Relaxed structures from a DFT study of SiMe4 adsorbed on β-Si3N4(0001) with 6.0 OH and 6.0 NH per nm²

They can include metastable forms and reference structures, such as a clean host or a free molecule. Learned potentials proposed many of the starting structures, and made any amorphous part.

A slab (C4H48N60O9Si46), relaxed in r2SCAN+rVV10 with the first 60 atoms held:
167
Lattice="13.1581 0 0 -6.5791 11.3953 0 0 0 29" pbc="T T F"
H 10.907 0.976 5
H 6.859 1.361 5
H 1.971 1.461 5
H 4.328 4.775 5
H 0.28 5.159 5
H 8.55 5.26 5
H -2.251 8.573 5
H 6.859 8.957 5
H 1.971 9.058 5
H 4.546 1.866 5.36
H -0.657 2.727 5.36
H 9.268 3.005 5.359
H -2.033 5.664 5.36
H 5.922 6.525 5.36
H 2.689 6.803 5.359
H 4.546 9.463 5.36
H -0.657 10.323 5.36
H -3.89 10.602 5.359
N 8.772 0 6.197
Si 10.487 0.212 6.197
Si 7.731 1.379 6.197
Si 1.52 2.207 6.197
N -0.203 2.392 6.197
N 4.609 2.426 6.197
N 8.752 2.779 6.197
N 2.193 3.798 6.197
Si 3.908 4.011 6.197
Si 1.152 5.177 6.197
Si 8.099 6.006 6.197
N -1.97 6.225 6.197
N 6.376 6.191 6.197
N 2.173 6.577 6.197
N -4.386 7.597 6.197
Si -2.672 7.809 6.197
Si 7.731 8.975 6.197
Si 1.52 9.804 6.197
N -0.203 9.989 6.197
N 4.609 10.023 6.197
N -4.406 10.375 6.197
N 4.386 0 7.649
N 10.985 1.02 7.649
N 1.97 1.372 7.649
N 6.782 1.406 7.649
Si 5.059 1.591 7.649
Si -1.152 2.42 7.649
Si 9.251 3.586 7.649
N -2.193 3.799 7.649
N 4.406 4.818 7.649
N 0.203 5.205 7.649
N 8.549 5.171 7.649
Si -1.52 5.389 7.649
Si 5.427 6.218 7.649
Si 2.672 7.384 7.649
N 4.386 7.597 7.649
N -2.173 8.617 7.649
N 1.97 8.969 7.649
N 6.782 9.003 7.649
Si 5.059 9.188 7.649
Si -1.152 10.017 7.649
Si -3.908 11.183 7.649
N 8.772 0 9.118
Si 10.492 0.198 9.098
Si 7.74 1.39 9.098
Si 1.505 2.209 9.098
N -0.221 2.397 9.099
N 4.615 2.409 9.101
N 8.766 2.79 9.099
N 2.193 3.798 9.119
Si 3.913 3.996 9.097
Si 1.161 5.189 9.098
Si 8.083 6.008 9.098
N -1.966 6.207 9.099
N 6.358 6.196 9.1
N 2.186 6.59 9.1
N -4.386 7.597 9.118
Si -2.666 7.796 9.098
Si 7.74 8.988 9.098
Si 1.504 9.806 9.098
N -0.222 9.995 9.101
N 4.613 10.005 9.1
N -4.392 10.389 9.101
N 10.997 0.993 10.548
N 1.942 1.376 10.55
N 4.413 4.796 10.546
N 0.22 5.227 10.548
N 8.521 5.173 10.548
N 1.941 8.973 10.55
N 6.8 9.025 10.55
N 6.801 1.427 10.55
Si 5.081 1.59 10.568
Si -1.165 2.405 10.562
Si 9.244 3.605 10.562
Si -1.501 5.384 10.561
Si 5.413 6.204 10.563
Si 2.664 7.404 10.564
N -2.164 8.591 10.55
Si 5.079 9.184 10.564
Si -1.165 10.002 10.567
Si -3.913 11.202 10.567
N 4.387 0.002 10.667
N -2.193 3.797 10.659
N 4.385 7.598 10.664
Si 10.472 0.221 12.015
Si 7.736 1.359 12.013
Si 1.535 2.22 12.014
N -0.169 2.42 11.968
N 4.574 2.454 11.969
N 8.759 2.735 11.967
Si 3.888 4.024 12.013
Si 1.149 5.159 12.016
Si 8.114 6.014 12.015
N -2.013 6.238 11.967
N 6.41 6.214 11.97
N 2.175 6.534 11.97
Si -2.69 7.814 12.015
Si 7.732 8.955 12.017
Si 1.535 9.815 12.017
N -0.168 10.014 11.972
N 4.571 10.041 11.971
N -4.401 10.331 11.973
N 2.191 3.8 12.142
N 8.77 7.594 12.137
N 2.196 11.394 12.136
H 9.527 2.646 12.633
H -0.475 3.131 12.632
H -2.475 5.618 12.631
H 2.943 6.443 12.634
H 6.105 6.925 12.634
H 4.106 9.421 12.634
H -3.636 10.245 12.643
H -0.486 10.708 12.65
H 4.14 1.833 12.651
H 1.864 0.447 13.265
O 10.923 1.091 13.32
O 6.785 1.306 13.335
O 2.052 1.397 13.324
H 11.841 1.398 13.255
H 6.081 1.969 13.35
H 8.443 4.24 13.259
O 4.331 4.903 13.316
O 0.17 5.117 13.321
H 5.254 5.199 13.262
O 8.64 5.188 13.321
H -0.556 5.757 13.254
H 1.866 8.042 13.259
O -2.251 8.666 13.331
O 6.753 8.912 13.322
H -1.34 8.993 13.299
O 2.062 8.99 13.323
H 6.028 9.554 13.254
H 4.217 0.231 14.288
H 4.967 3.171 15.112
H -0.967 10.943 15.135
C -2.005 11.266 15.257
H -2.603 10.391 15.521
H 6.452 2.481 15.798
H 2.219 2.061 15.897
C 5.408 2.725 16.008
Si 4.45 1.214 16.565
C 2.658 1.679 16.822
H 5.394 3.499 16.78
H 2.064 0.819 17.142
H 2.558 2.453 17.587
H 6.235 0.291 18.028
C 5.184 0.56 18.157
H -1.925 11.064 18.501
H 5.128 1.305 18.955

A slab (C4H48N60O9Si46), relaxed in r2SCAN+rVV10 with the first 60 atoms held:
167
Lattice="13.1581 0 0 -6.5791 11.3953 0 0 0 29" pbc="T T F"
H 10.907 0.976 5
H 6.859 1.361 5
H 1.971 1.461 5
H 4.328 4.775 5
H 0.28 5.159 5
H 8.55 5.26 5
H -2.251 8.573 5
H 6.859 8.957 5
H 1.971 9.058 5
H 4.546 1.866 5.36
H -0.657 2.727 5.36
H 9.268 3.005 5.359
H -2.033 5.664 5.36
H 5.922 6.525 5.36
H 2.689 6.803 5.359
H 4.546 9.463 5.36
H -0.657 10.323 5.36
H -3.89 10.602 5.359
N 8.772 0 6.197
Si 10.487 0.212 6.197
Si 7.731 1.379 6.197
Si 1.52 2.207 6.197
N -0.203 2.392 6.197
N 4.609 2.426 6.197
N 8.752 2.779 6.197
N 2.193 3.798 6.197
Si 3.908 4.011 6.197
Si 1.152 5.177 6.197
Si 8.099 6.006 6.197
N -1.97 6.225 6.197
N 6.376 6.191 6.197
N 2.173 6.577 6.197
N -4.386 7.597 6.197
Si -2.672 7.809 6.197
Si 7.731 8.975 6.197
Si 1.52 9.804 6.197
N -0.203 9.989 6.197
N 4.609 10.023 6.197
N -4.406 10.375 6.197
N 4.386 0 7.649
N 10.985 1.02 7.649
N 1.97 1.372 7.649
N 6.782 1.406 7.649
Si 5.059 1.591 7.649
Si -1.152 2.42 7.649
Si 9.251 3.586 7.649
N -2.193 3.799 7.649
N 4.406 4.818 7.649
N 0.203 5.205 7.649
N 8.549 5.171 7.649
Si -1.52 5.389 7.649
Si 5.427 6.218 7.649
Si 2.672 7.384 7.649
N 4.386 7.597 7.649
N -2.173 8.617 7.649
N 1.97 8.969 7.649
N 6.782 9.003 7.649
Si 5.059 9.188 7.649
Si -1.152 10.017 7.649
Si -3.908 11.183 7.649
N 8.772 0 9.119
Si 10.493 0.199 9.098
Si 7.74 1.391 9.097
Si 1.504 2.209 9.098
N -0.222 2.398 9.101
N 4.613 2.408 9.1
N 8.765 2.792 9.101
N 2.193 3.798 9.118
Si 3.913 3.996 9.098
Si 1.16 5.189 9.098
Si 8.084 6.008 9.098
N -1.965 6.206 9.101
N 6.359 6.196 9.099
N 2.187 6.589 9.099
N -4.386 7.597 9.118
Si -2.665 7.795 9.098
Si 7.74 8.988 9.098
Si 1.504 9.806 9.098
N -0.221 9.994 9.1
N 4.613 10.006 9.099
N -4.393 10.389 9.1
N 10.995 0.994 10.55
N 1.942 1.376 10.55
N 6.798 1.424 10.546
N 4.417 4.793 10.548
N -2.163 8.59 10.55
N 1.943 8.972 10.548
N 6.799 9.027 10.548
Si 5.078 1.586 10.563
Si -1.166 2.406 10.567
Si 9.241 3.605 10.568
N 0.22 5.226 10.55
N 8.522 5.176 10.55
Si -1.501 5.385 10.567
Si 5.414 6.203 10.562
Si 2.667 7.404 10.561
Si 5.079 9.184 10.562
Si -1.165 10 10.564
Si -3.915 11.202 10.564
N 4.386 -0.001 10.664
N 10.963 3.798 10.667
N 4.387 7.597 10.66
Si 10.468 0.22 12.014
Si 7.729 1.355 12.012
Si 1.536 2.219 12.017
N -0.168 2.419 11.973
N 4.571 2.445 11.969
N 8.745 2.734 11.969
Si 3.893 4.02 12.015
Si 1.157 5.159 12.015
Si 8.113 6.02 12.014
N -2.01 6.242 11.972
N 6.41 6.218 11.968
N 2.183 6.533 11.967
Si -2.689 7.817 12.017
Si 7.731 8.958 12.015
Si 1.536 9.811 12.016
N -0.167 10.011 11.97
N 4.568 10.04 11.968
N -4.403 10.334 11.971
N 2.196 3.799 12.137
N -4.387 7.6 12.136
N 2.192 11.392 12.142
H 4.108 1.825 12.634
H -0.476 3.124 12.643
H 2.951 6.443 12.631
H 6.103 6.928 12.633
H 4.105 9.419 12.632
H -3.633 10.241 12.634
H -0.473 10.722 12.634
H 9.5 2.668 12.651
H -2.451 5.62 12.65
H 1.87 0.444 13.255
O 10.922 1.079 13.324
O 6.746 1.298 13.315
O 2.063 1.392 13.322
H 11.839 1.391 13.266
H 6.029 1.95 13.264
H 8.412 4.281 13.349
O 4.346 4.888 13.321
O 0.2 5.114 13.331
H 5.265 5.192 13.257
O 8.634 5.222 13.335
H -0.539 5.739 13.3
H 1.871 8.036 13.254
O -2.237 8.686 13.323
O 6.752 8.914 13.32
H -1.318 8.99 13.259
O 2.063 8.985 13.321
H 6.026 9.556 13.255
H 10.862 3.538 14.292
H 7.956 2.682 15.109
H -2.421 5.089 15.134
C -2.169 4.032 15.26
H -1.111 3.965 15.524
H 7.785 4.311 15.795
H 10.314 0.889 15.914
C 8.11 3.29 16.006
Si 9.897 3.242 16.568
C 10.418 1.467 16.834
H 7.449 2.882 16.775
H 11.462 1.402 17.153
H 9.808 0.988 17.604
H 9.768 5.254 18.022
C 10.077 4.215 18.157
H -2.046 4.219 18.504
H 9.463 3.788 18.954

A slab (C4H48N60O9Si46), relaxed in r2SCAN+rVV10 with the first 60 atoms held:
167
Lattice="13.1581 0 0 -6.5791 11.3953 0 0 0 29" pbc="T T F"
H 10.907 0.976 5
H 6.859 1.361 5
H 1.971 1.461 5
H 4.328 4.775 5
H 0.28 5.159 5
H 8.55 5.26 5
H -2.251 8.573 5
H 6.859 8.957 5
H 1.971 9.058 5
H 4.546 1.866 5.36
H -0.657 2.727 5.36
H 9.268 3.005 5.359
H -2.033 5.664 5.36
H 5.922 6.525 5.36
H 2.689 6.803 5.359
H 4.546 9.463 5.36
H -0.657 10.323 5.36
H -3.89 10.602 5.359
N 8.772 0 6.197
Si 10.487 0.212 6.197
Si 7.731 1.379 6.197
Si 1.52 2.207 6.197
N -0.203 2.392 6.197
N 4.609 2.426 6.197
N 8.752 2.779 6.197
N 2.193 3.798 6.197
Si 3.908 4.011 6.197
Si 1.152 5.177 6.197
Si 8.099 6.006 6.197
N -1.97 6.225 6.197
N 6.376 6.191 6.197
N 2.173 6.577 6.197
N -4.386 7.597 6.197
Si -2.672 7.809 6.197
Si 7.731 8.975 6.197
Si 1.52 9.804 6.197
N -0.203 9.989 6.197
N 4.609 10.023 6.197
N -4.406 10.375 6.197
N 4.386 0 7.649
N 10.985 1.02 7.649
N 1.97 1.372 7.649
N 6.782 1.406 7.649
Si 5.059 1.591 7.649
Si -1.152 2.42 7.649
Si 9.251 3.586 7.649
N -2.193 3.799 7.649
N 4.406 4.818 7.649
N 0.203 5.205 7.649
N 8.549 5.171 7.649
Si -1.52 5.389 7.649
Si 5.427 6.218 7.649
Si 2.672 7.384 7.649
N 4.386 7.597 7.649
N -2.173 8.617 7.649
N 1.97 8.969 7.649
N 6.782 9.003 7.649
Si 5.059 9.188 7.649
Si -1.152 10.017 7.649
Si -3.908 11.183 7.649
N 8.769 0 9.116
Si 10.488 0.202 9.097
Si 7.738 1.391 9.099
Si 1.504 2.209 9.098
N -0.221 2.397 9.098
N 4.61 2.406 9.101
N 8.761 2.794 9.099
N 2.193 3.798 9.121
Si 3.913 3.996 9.099
Si 1.164 5.192 9.098
Si 8.085 6.007 9.097
N -1.962 6.208 9.1
N 6.36 6.192 9.098
N 2.189 6.591 9.102
N -4.382 7.596 9.12
Si -2.662 7.795 9.097
Si 7.74 8.982 9.099
Si 1.506 9.805 9.101
N -0.221 9.996 9.099
N 4.617 10.01 9.1
N -4.396 10.387 9.103
N 10.966 1.019 10.538
N 8.526 5.177 10.548
N -2.156 8.592 10.548
N 1.939 1.374 10.552
N 6.796 1.433 10.55
Si 5.076 1.587 10.565
Si -1.172 2.407 10.557
Si 9.246 3.605 10.56
N 4.418 4.789 10.551
N 0.225 5.228 10.55
Si -1.495 5.385 10.56
Si 5.415 6.203 10.56
Si 2.671 7.408 10.567
N 1.944 8.973 10.553
N 6.802 9.001 10.555
Si 5.076 9.191 10.567
Si -1.158 10.006 10.564
Si -3.917 11.201 10.566
N -2.193 3.804 10.657
N 4.392 7.596 10.658
N -2.196 11.393 10.667
N 4.582 10.083 11.924
Si 10.469 0.229 12.01
Si 7.732 1.368 12.016
Si 1.526 2.22 12.015
N -0.174 2.426 11.96
N 4.562 2.439 11.971
N 8.757 2.746 11.971
Si 3.889 4.017 12.018
Si 1.156 5.16 12.018
Si 8.122 6.016 12.012
N -2.003 6.237 11.969
N 6.418 6.214 11.965
N 2.183 6.532 11.969
Si -2.673 7.813 12.009
Si 7.73 8.95 12.008
Si 1.555 9.817 12.028
N -0.159 10.023 11.968
N -4.402 10.327 11.981
N 8.77 0.012 12.141
N -4.37 7.597 12.149
N 2.192 3.797 12.15
H 4.111 1.817 12.642
H 9.532 2.64 12.626
H -0.489 3.127 12.63
H -2.473 5.616 12.628
H 2.944 6.46 12.644
H 6.1 6.923 12.625
H -3.615 10.225 12.623
H -0.456 10.746 12.624
H 4.626 9.565 12.793
H 1.864 0.423 13.207
H 8.459 4.239 13.241
H 5.275 5.186 13.237
H -0.552 5.764 13.244
H -1.286 9.012 13.195
O 10.919 1.094 13.32
O 6.764 1.333 13.327
O 2.023 1.377 13.32
H 11.846 1.372 13.265
H 6.023 1.956 13.268
O 4.357 4.881 13.323
O 0.175 5.126 13.323
O 8.64 5.191 13.323
H 1.837 8.044 13.276
O -2.195 8.677 13.311
O 6.687 8.898 13.278
O 2.022 8.992 13.35
H 7.112 8.899 14.145
H -2.027 11.143 14.355
H -4.151 9.052 14.904
H 3.791 1.109 15.185
C 4.415 0.224 15.331
H -5.143 10.478 15.355
H 5.401 0.549 15.67
C -4.487 9.687 15.73
H -1.491 8.495 16.038
H -5.054 9.072 16.433
Si -2.954 10.427 16.538
C -1.768 9.041 16.943
H -0.852 9.423 17.399
H -2.212 8.325 17.64
H 2.418 0.746 17.867
C -3.447 11.345 18.09
H 4 0.411 18.567
H -3.91 10.677 18.82
